Relaxed structures from a DFT study of F on O's site in amorphous In-Ga-Zn oxide (In:Ga:Zn = 3:2:1)

They can include metastable forms and reference structures, such as a clean host or a free molecule. Learned potentials proposed many of the starting structures, and made any amorphous part.

A periodic cell (FGa24In36O101Zn12, charge +1), relaxed in r2SCAN:
174
Lattice="13.0773 0 0 0 13.0773 0 0 0 13.0773" pbc="T T T"
O 7.304 1.14 0.012
In 1.076 3.938 0.285
O 5.328 6.762 0.457
In 10.551 9.377 0.561
O 0.853 10.455 0.605
Ga 11.797 1.322 0.677
In 8.722 12.806 0.828
In 8.962 5.147 0.905
O 12.57 8.19 0.908
O 2.924 4.851 1.03
O 3.19 8.965 1.041
O 2.802 12.401 1.177
O 1.933 2.225 1.31
O 4.907 1.468 1.445
Ga 1.275 8.715 1.395
O 7.689 11.106 1.364
O 0.024 0.213 1.466
Zn 7.701 8.463 1.522
In 6.81 2.503 1.612
O 5.392 4.075 1.793
O 11.348 2.454 2.064
O 0.268 4.615 2.103
O 10.459 5.853 2.124
O 7.851 6.588 2.139
O 10.976 10.827 2.105
In 12.393 6.47 2.22
In 12.917 11.392 2.25
In 3.627 2.973 2.297
O 8.517 3.592 2.293
Zn 4.289 12.892 2.318
O 1.392 7.123 2.397
O 6.062 9.232 2.363
In 5.937 5.958 2.485
O 9.54 8.647 2.456
O 9.088 0.634 2.598
Ga 2.653 5.795 2.609
Ga 4.303 8.678 2.598
Zn 1.367 0.855 2.891
Ga 9.701 2.325 2.873
Ga 12.613 3.326 3.14
O 4.151 6.88 3.103
F 0.804 9.597 3.093
Ga 6.835 10.852 3.142
O 5.88 12.465 3.276
O 3.206 1.001 3.572
Ga 10.055 10.053 3.561
In 9.473 6.844 3.747
O 6.673 2.23 3.775
O 2.942 4.351 3.839
O 0.632 2.188 4.014
O 8.602 11.078 4.01
O 3.651 9.606 4.055
O 0.708 12.151 4.065
O 11.832 6.963 4.228
O 6.292 5.158 4.407
Zn 9.269 12.976 4.389
Ga 6.294 0.644 4.582
O 11.695 3.892 4.574
O 9.414 2.252 4.678
Zn 2.086 10.643 4.686
In 7.83 3.767 4.762
Zn 12.81 8.46 4.914
O 11.237 9.685 4.912
O 6.268 10.426 4.993
Zn 1.781 3.355 5.074
O 9.248 5.333 5.186
Ga 3.314 0.554 5.331
O 10.957 13.001 5.324
O 8.726 8.219 5.373
Ga 4.874 9.382 5.486
Ga 12.777 12.733 5.515
In 4.743 5.758 5.577
O 5.665 7.702 5.681
O 7.695 13.075 5.672
O 5.006 0.978 5.866
In 11.086 2.275 5.896
In 11.839 5.47 5.858
O 1.095 9.424 5.864
O 2.904 11.959 5.904
Zn 7.782 10.972 5.987
O 2.933 6.458 6.085
O 2.502 1.883 6.401
Ga 7.289 7.93 6.51
O 12.802 1.236 6.558
In 10.27 8.916 6.642
O 0.228 6.674 6.713
O 0.863 3.844 6.759
Zn 2.446 8.13 6.812
O 7.989 3.33 6.901
O 3.861 9.534 7.046
O 12.705 11.679 7.05
O 9.374 10.824 7.121
O 10.967 3.896 7.231
O 4.92 4.352 7.213
Zn 1.713 5.471 7.237
O 10.777 6.902 7.271
In 7.932 1.176 7.386
In 9.328 5.25 7.38
Ga 0.523 10.123 7.542
O 10.019 1.222 7.62
Ga 0.953 2.166 7.552
In 4.234 2.224 7.562
O 7.67 6.48 7.634
Ga 3.51 11.414 7.577
In 10.8 12.346 7.628
O 7.133 9.352 7.705
O 11.925 9.231 8.006
Zn 6.615 3.704 8.139
Ga 12.521 7.412 8.22
O 6.107 1.671 8.332
O 1.266 8.503 8.395
O 3.677 0.216 8.526
O 5.142 11.273 8.461
O 1.929 11.057 8.601
O 2.371 5.95 8.948
O 7.649 12.677 8.867
Ga 5.604 12.975 9.017
In 10.373 2.704 9.123
O 5.322 7.243 9.066
In 5.438 9.324 9.133
In 8.385 10.641 9.099
In 4.322 5.29 9.163
O 0.936 1.43 9.264
O 3.596 3.234 9.26
Ga 6.996 6.581 9.345
O 9.668 4.792 9.468
O 10.475 11.56 9.577
O 6.462 4.785 9.695
O 9.554 8.979 9.755
O 12.522 6.656 9.911
Zn 11.297 9.786 9.889
In 2.068 12.8 9.914
O 8.448 2.477 10.047
O 12.164 3.384 9.987
In 2.059 9.248 10.158
O 11.082 0.949 10.363
O 6.951 9.928 10.499
Ga 12.732 1.746 10.701
O 5.864 0.152 10.795
In 1.643 5.619 10.802
O 13.021 9.539 10.798
In 7.822 0.768 10.894
In 11.375 5.096 10.855
O 7.942 6.711 10.886
O 4.067 9.163 10.891
Ga 3.317 2.685 10.954
In 8.182 4.391 11.021
O 3.901 5.668 11.279
Ga 8.994 8.139 11.278
O 2.119 11.05 11.348
Ga 10.58 12.458 11.318
O 1.832 3.628 11.437
O 3.035 0.87 11.496
O 0.364 12.871 11.451
O 1.825 7.657 11.713
O 8.664 12.106 11.731
In 12.716 7.669 11.88
O 4.796 2.838 12.013
Ga 0.177 11.021 11.974
O 10.638 7.83 12.146
O 9.932 4.617 12.238
O 13.062 5.53 12.243
In 3.954 7.559 12.232
O 11.361 10.974 12.256
In 7.02 10.711 12.404
In 5.084 0.748 12.579
O 12.934 2.179 12.569
In 5.097 4.734 12.81
O 8.425 9.069 12.836
O 7.238 4.349 12.898
O 10.456 0.439 12.985
In 3.343 10.818 12.996
O 5.22 11.63 12.986
In 1.6 0.643 13.057

A periodic cell (FGa24In36O101Zn12, charge +1), relaxed in HSE06:
174
Lattice="13.0773 0 0 0 13.0773 0 0 0 13.0773" pbc="T T T"
O 7.286 1.159 0.031
In 1.063 3.931 0.276
O 5.314 6.759 0.455
In 10.555 9.379 0.561
O 0.831 10.454 0.613
Ga 11.802 1.319 0.677
In 8.709 12.842 0.824
In 8.968 5.142 0.903
O 12.583 8.165 0.897
O 2.896 4.846 1.035
O 3.184 8.983 1.033
O 2.822 12.4 1.137
O 1.922 2.219 1.29
Ga 1.272 8.715 1.393
O 7.686 11.146 1.354
O 0.028 0.206 1.461
O 4.889 1.477 1.455
Zn 7.695 8.435 1.523
In 6.789 2.491 1.639
O 5.397 4.076 1.766
O 11.341 2.44 2.069
O 0.204 4.614 2.055
O 10.445 5.875 2.125
O 10.998 10.785 2.108
In 3.603 3.005 2.243
O 8.515 3.565 2.239
In 12.384 6.476 2.226
O 7.831 6.565 2.153
In 12.916 11.396 2.25
O 6.061 9.252 2.339
Zn 4.266 12.912 2.337
O 1.387 7.121 2.398
In 5.924 5.938 2.499
O 9.529 8.634 2.46
O 9.102 0.626 2.6
Ga 2.656 5.806 2.605
Ga 4.308 8.687 2.58
Zn 1.346 0.873 2.892
Ga 9.689 2.322 2.866
Ga 12.588 3.344 3.133
O 4.156 6.892 3.073
F 0.805 9.598 3.089
Ga 6.835 10.861 3.129
O 5.869 12.464 3.284
O 3.176 0.983 3.581
Ga 10.048 10.036 3.555
O 6.707 2.218 3.781
O 2.918 4.34 3.8
In 9.461 6.833 3.75
O 0.619 2.216 3.994
O 3.663 9.606 4.043
O 8.606 11.075 3.995
O 0.676 12.145 4.07
O 11.847 6.951 4.234
O 6.248 5.116 4.411
Zn 9.27 12.973 4.387
Ga 6.289 0.641 4.585
O 11.706 3.911 4.587
O 9.428 2.275 4.67
Zn 2.096 10.637 4.704
In 7.814 3.758 4.789
Zn 12.804 8.475 4.898
O 11.223 9.674 4.91
O 6.282 10.409 4.98
Zn 1.783 3.348 5.064
O 9.194 5.334 5.178
Ga 3.311 0.554 5.337
O 8.734 8.217 5.389
O 10.938 12.992 5.353
Ga 4.882 9.377 5.473
Ga 12.754 12.725 5.521
In 4.777 5.768 5.637
O 7.693 0 5.671
O 5.684 7.703 5.69
O 5 0.995 5.852
In 11.08 2.287 5.897
In 11.875 5.472 5.872
O 1.083 9.426 5.873
O 2.909 11.962 5.913
Zn 7.796 10.973 5.963
O 2.962 6.45 6.113
O 2.51 1.878 6.415
O 12.797 1.246 6.53
Ga 7.3 7.941 6.526
In 10.279 8.915 6.639
O 0.243 6.66 6.745
O 0.885 3.836 6.762
Zn 2.442 8.131 6.814
O 7.988 3.313 6.907
O 3.855 9.542 7.012
O 9.372 10.811 7.123
O 12.688 11.681 7.06
O 10.966 3.901 7.219
O 4.928 4.35 7.24
O 10.787 6.9 7.245
Zn 1.731 5.462 7.259
In 7.929 1.161 7.384
In 9.34 5.253 7.364
Ga 0.947 2.155 7.539
Ga 0.52 10.129 7.55
O 10.011 1.217 7.63
In 4.231 2.212 7.58
O 7.691 6.483 7.633
Ga 3.503 11.395 7.582
In 10.783 12.338 7.627
O 7.127 9.347 7.733
O 11.925 9.228 8.006
Zn 6.616 3.677 8.16
Ga 12.52 7.418 8.224
O 6.109 1.654 8.31
O 1.27 8.514 8.408
O 3.684 0.211 8.529
O 5.104 11.25 8.516
O 1.921 11.068 8.603
O 7.628 12.668 8.864
O 2.388 5.92 8.975
Ga 5.599 12.961 9.026
In 10.363 2.692 9.125
O 5.34 7.242 9.069
In 8.382 10.639 9.096
In 4.342 5.285 9.178
In 5.457 9.318 9.177
O 0.932 1.418 9.252
O 3.647 3.226 9.286
Ga 7.012 6.579 9.335
O 9.68 4.778 9.447
O 10.457 11.568 9.571
O 6.484 4.79 9.698
O 9.549 8.999 9.766
O 12.479 6.677 9.91
Zn 11.294 9.799 9.898
In 2.076 12.802 9.915
O 12.147 3.36 9.978
O 8.463 2.483 10.079
In 2.052 9.244 10.171
O 11.083 0.94 10.371
O 6.962 9.953 10.515
Ga 12.73 1.73 10.693
O 5.851 0.227 10.787
In 11.395 5.082 10.827
In 1.683 5.613 10.828
O 13.024 9.533 10.813
In 7.804 0.786 10.897
O 7.965 6.729 10.863
O 4.058 9.136 10.889
Ga 3.33 2.685 10.973
In 8.216 4.419 11.009
O 3.926 5.666 11.285
Ga 9.002 8.153 11.283
Ga 10.568 12.461 11.322
O 1.846 3.628 11.447
O 2.127 11.037 11.351
O 3.034 0.872 11.496
O 0.387 12.862 11.451
O 1.83 7.644 11.709
O 8.652 12.144 11.735
In 12.716 7.656 11.873
Ga 0.178 11.018 11.98
O 4.784 2.842 12.057
O 10.649 7.878 12.147
O 9.95 4.681 12.224
O -0.001 5.522 12.201
In 3.953 7.551 12.233
O 11.357 10.98 12.242
In 7.043 10.72 12.416
In 5.081 0.75 12.593
O 12.93 2.168 12.559
In 5.153 4.746 12.786
O 8.425 9.071 12.847
O 7.265 4.401 12.862
O 5.229 11.631 12.932
O 10.458 0.433 12.999
In 3.363 10.82 12.979
In 1.603 0.635 13.052

A periodic cell (FGa24In36O101Zn12, charge -1), relaxed in r2SCAN:
174
Lattice="13.0773 0 0 0 13.0773 0 0 0 13.0773" pbc="T T T"
O 7.324 1.074 0.07
In 1.09 4 0.238
O 5.383 6.701 0.34
O 3.231 8.907 0.537
Ga 11.833 1.346 0.679
In 10.567 9.509 0.679
O 0.851 10.505 0.741
O 3.216 12.523 0.712
O 12.246 8.266 0.787
In 8.984 5.142 0.894
In 8.751 12.752 0.885
O 2.912 4.907 0.998
O 1.951 2.246 1.251
O 7.835 10.948 1.403
O 0.073 0.219 1.458
O 4.955 1.49 1.533
In 6.82 2.548 1.582
Zn 7.76 8.568 1.641
Ga 1.742 9.045 1.672
O 5.406 4.133 1.776
O 11.372 2.482 2.063
O 0.283 4.752 2.086
O 10.482 5.845 2.123
O 7.875 6.63 2.095
In 12.385 6.644 2.138
In 3.638 3.055 2.184
O 1.392 7.271 2.241
O 10.839 11.005 2.204
O 8.536 3.607 2.315
In 12.825 11.412 2.291
Zn 4.302 12.857 2.318
In 5.901 6.082 2.372
O 6.08 9.243 2.542
O 9.121 0.629 2.626
Ga 2.619 5.892 2.552
O 9.568 8.69 2.577
Zn 1.303 0.942 2.864
Ga 9.72 2.331 2.87
O 2.813 9.932 2.953
Ga 12.596 3.469 3.104
O 4.116 6.951 3.085
F 0.205 9.465 3.107
Ga 4.329 8.841 3.32
Ga 6.839 10.812 3.306
O 5.916 12.439 3.294
O 3.107 0.794 3.521
In 9.493 6.845 3.747
Ga 10.046 10.109 3.675
O 6.712 2.236 3.78
O 2.942 4.386 3.768
O 0.624 2.306 3.948
O 8.574 11.103 4.124
O 0.636 12.169 4.079
O 11.802 7.007 4.196
O 6.321 5.218 4.305
Zn 9.233 13.021 4.442
Ga 6.307 0.659 4.589
O 11.667 3.929 4.567
Zn 2.051 10.676 4.574
O 9.43 2.264 4.679
In 7.831 3.8 4.734
Zn 12.787 8.512 4.899
Zn 1.817 3.384 5.019
O 11.224 9.756 5.026
O 9.253 5.354 5.209
O 6.258 10.467 5.177
Ga 3.276 0.467 5.294
O 8.764 8.22 5.447
O 10.908 12.979 5.39
In 4.779 5.751 5.518
Ga 12.723 12.713 5.526
Ga 4.93 9.252 5.59
O 7.683 0.047 5.741
O 4.949 0.996 5.784
In 11.807 5.527 5.821
O 1.146 9.454 5.823
In 11.084 2.313 5.904
O 2.958 6.505 5.949
O 5.752 7.595 5.947
O 2.963 11.848 5.874
Zn 7.778 11.009 6.133
O 2.475 1.836 6.334
O 12.796 1.254 6.5
O 0.246 6.707 6.617
Ga 7.388 7.908 6.64
O 0.898 3.846 6.708
In 10.287 8.926 6.724
Zn 2.506 8.15 6.776
O 8.006 3.355 6.897
O 4.919 4.331 7.15
Zn 1.749 5.5 7.082
O 12.723 11.701 7.085
O 11.009 3.912 7.249
O 3.95 9.486 7.208
O 9.399 10.852 7.217
O 10.812 6.896 7.299
In 9.355 5.222 7.414
In 7.973 1.198 7.475
Ga 0.951 2.172 7.494
In 4.21 2.205 7.495
Ga 0.556 10.128 7.503
Ga 3.555 11.395 7.592
O 10.058 1.255 7.664
In 10.821 12.373 7.683
O 7.776 6.491 7.777
O 7.195 9.374 7.775
O 11.976 9.225 8.025
Zn 6.591 3.698 8.102
Ga 12.607 7.392 8.191
O 6.088 1.659 8.25
O 1.301 8.497 8.333
O 3.641 0.203 8.464
O 5.172 11.306 8.53
O 1.93 11.056 8.569
O 2.409 5.891 8.805
O 7.654 12.684 8.957
Ga 5.574 13.025 9.047
In 4.33 5.27 9.144
O 5.35 7.206 9.122
In 5.453 9.307 9.134
O 0.886 1.46 9.218
In 10.406 2.728 9.188
O 3.661 3.202 9.234
In 8.417 10.651 9.186
Ga 6.997 6.522 9.44
O 9.631 4.764 9.502
O 10.557 11.59 9.638
O 6.46 4.713 9.71
O 12.686 6.542 9.812
O 9.619 8.995 9.796
Zn 11.36 9.8 9.901
In 1.99 12.791 9.872
O 8.443 2.389 10.026
O 12.151 3.52 10.042
In 2.062 9.23 10.117
O 11.155 1.014 10.407
O 7.002 9.844 10.528
In 1.489 5.557 10.587
Ga 12.776 1.908 10.703
O 5.769 0.422 10.782
O 4.083 9.169 10.838
O 13.037 9.529 10.842
Ga 3.299 2.688 10.924
In 11.268 5.241 10.943
In 7.787 0.73 10.989
In 8.176 4.273 11.042
O 7.927 6.637 10.979
O 3.884 5.588 11.229
Ga 9.143 7.966 11.235
O 1.763 3.604 11.336
O 2.123 11.032 11.31
O 2.957 0.887 11.365
Ga 10.684 12.497 11.363
O 1.811 7.54 11.453
O 0.331 12.814 11.486
O 10.732 7.198 11.725
O 8.735 12.08 11.755
In 12.79 7.659 11.923
Ga 0.248 10.98 12.059
O 4.644 2.792 12.155
In 3.874 7.479 12.191
O 9.907 4.377 12.289
O 13.072 5.526 12.26
O 11.4 10.968 12.328
In 7.245 10.573 12.422
O 12.965 2.195 12.577
In 4.973 0.66 12.66
In 5.126 4.715 12.747
In 3.649 10.71 12.692
O 8.714 8.94 12.836
O 5.488 11.573 12.809
O 7.232 4.226 12.913
O 10.486 0.433 13.031
In 1.629 0.619 13.007

A periodic cell (FGa24In36O101Zn12, charge -1), relaxed in HSE06:
174
Lattice="13.0773 0 0 0 13.0773 0 0 0 13.0773" pbc="T T T"
O 7.303 1.091 0.087
In 1.063 4.008 0.219
O 5.371 6.702 0.345
O 3.223 8.931 0.512
Ga 11.841 1.34 0.678
In 10.562 9.519 0.682
O 0.832 10.493 0.746
O 3.237 12.534 0.674
O 12.198 8.239 0.776
In 8.98 5.135 0.903
In 8.735 12.784 0.88
O 2.873 4.928 0.979
O 1.94 2.249 1.227
O 0.081 0.21 1.45
O 7.849 10.977 1.373
O 4.928 1.508 1.549
In 6.798 2.545 1.602
O 5.412 4.144 1.739
Zn 7.756 8.547 1.651
Ga 1.758 9.052 1.673
O 0.222 4.75 2.041
O 11.368 2.468 2.064
In 3.618 3.118 2.085
O 10.459 5.859 2.132
O 7.853 6.61 2.108
In 12.365 6.647 2.141
O 1.378 7.276 2.22
O 10.859 10.971 2.214
O 8.533 3.58 2.276
In 12.828 11.412 2.292
Zn 4.293 12.863 2.322
In 5.883 6.072 2.379
Ga 2.614 5.911 2.537
O 6.09 9.264 2.54
O 9.141 0.617 2.628
O 9.552 8.678 2.593
Zn 1.305 0.956 2.853
Ga 9.712 2.323 2.862
O 4.11 6.967 3.048
O 2.816 9.922 2.962
Ga 12.579 3.476 3.094
F 0.207 9.463 3.103
Ga 4.335 8.842 3.337
Ga 6.835 10.815 3.321
O 5.925 12.444 3.292
O 3.059 0.666 3.543
O 2.905 4.378 3.704
Ga 10.042 10.093 3.676
O 6.746 2.228 3.78
In 9.488 6.838 3.755
O 0.622 2.322 3.92
O 8.576 11.097 4.115
O 0.59 12.141 4.095
O 11.809 6.998 4.199
O 6.282 5.18 4.306
Zn 9.235 13.016 4.44
Ga 6.303 0.662 4.587
O 11.691 3.943 4.581
Zn 2.048 10.684 4.583
O 9.447 2.285 4.67
In 7.82 3.793 4.752
Zn 12.785 8.526 4.884
Zn 1.823 3.374 4.996
O 11.215 9.746 5.028
O 9.211 5.354 5.201
O 6.266 10.473 5.187
Ga 3.28 0.442 5.314
O 10.882 12.967 5.428
O 8.782 8.222 5.475
Ga 12.692 12.7 5.536
In 4.828 5.764 5.585
Ga 4.949 9.25 5.603
O 7.681 0.054 5.736
O 4.944 1.018 5.766
In 11.842 5.532 5.827
O 1.141 9.456 5.837
In 11.077 2.328 5.909
O 2.979 11.83 5.9
O 2.999 6.498 5.971
O 5.791 7.6 5.951
Zn 7.796 11.015 6.123
O 2.485 1.819 6.343
O 12.788 1.263 6.469
O 0.273 6.696 6.627
O 0.936 3.835 6.701
Ga 7.41 7.921 6.667
In 10.306 8.925 6.728
Zn 2.51 8.154 6.776
O 8.005 3.341 6.9
Zn 1.776 5.492 7.093
O 12.702 11.704 7.102
O 11.012 3.92 7.239
O 4.931 4.327 7.176
O 3.966 9.48 7.214
O 9.4 10.84 7.228
O 10.835 6.89 7.276
In 9.372 5.224 7.399
In 7.967 1.184 7.469
Ga 0.949 2.158 7.474
In 4.207 2.195 7.511
Ga 0.556 10.135 7.511
Ga 3.554 11.372 7.616
O 10.045 1.254 7.678
In 10.803 12.37 7.692
O 7.811 6.497 7.784
O 7.187 9.377 7.801
O 11.983 9.215 8.03
Zn 6.594 3.671 8.124
O 6.088 1.642 8.236
Ga 12.628 7.392 8.187
O 1.31 8.509 8.346
O 3.649 0.202 8.471
O 1.92 11.068 8.575
O 5.138 11.293 8.6
O 2.432 5.869 8.82
O 7.634 12.682 8.959
O 5.375 7.201 9.107
Ga 5.567 13.02 9.067
O 0.876 1.454 9.203
In 10.391 2.717 9.197
In 4.348 5.27 9.162
In 5.461 9.296 9.163
In 8.407 10.65 9.186
O 3.709 3.198 9.256
Ga 7.015 6.516 9.433
O 9.639 4.753 9.485
O 10.543 11.594 9.638
O 6.483 4.715 9.716
O 12.704 6.522 9.79
O 9.608 9.014 9.802
Zn 11.355 9.806 9.905
In 1.992 12.798 9.871
O 12.124 3.501 10.045
O 8.453 2.395 10.065
In 2.054 9.221 10.135
O 11.152 1.001 10.412
O 7.007 9.857 10.544
In 1.484 5.569 10.58
Ga 12.765 1.894 10.693
O 5.756 0.48 10.786
O 4.072 9.14 10.834
Ga 3.297 2.704 10.939
In 11.275 5.245 10.92
O 13.034 9.52 10.859
In 7.766 0.747 10.996
In 8.205 4.294 11.038
O 7.941 6.649 10.968
O 3.925 5.602 11.23
Ga 9.151 7.974 11.233
O 1.768 3.634 11.332
O 2.128 11.023 11.304
O 2.941 0.905 11.355
Ga 10.667 12.495 11.367
O 1.806 7.53 11.458
O 0.352 12.805 11.489
O 10.753 7.207 11.657
O 8.723 12.118 11.753
In 12.787 7.651 11.929
Ga 0.247 10.977 12.062
O 4.609 2.808 12.203
O 13.064 5.526 12.232
In 3.865 7.475 12.207
O 9.912 4.431 12.286
O 11.394 10.969 12.322
In 7.261 10.59 12.424
O 12.963 2.186 12.564
In 4.965 0.67 12.671
In 5.185 4.734 12.707
In 3.664 10.716 12.664
O 8.729 8.939 12.84
O 5.492 11.58 12.759
O 7.251 4.246 12.887
O 10.488 0.426 13.043
In 1.634 0.619 12.997
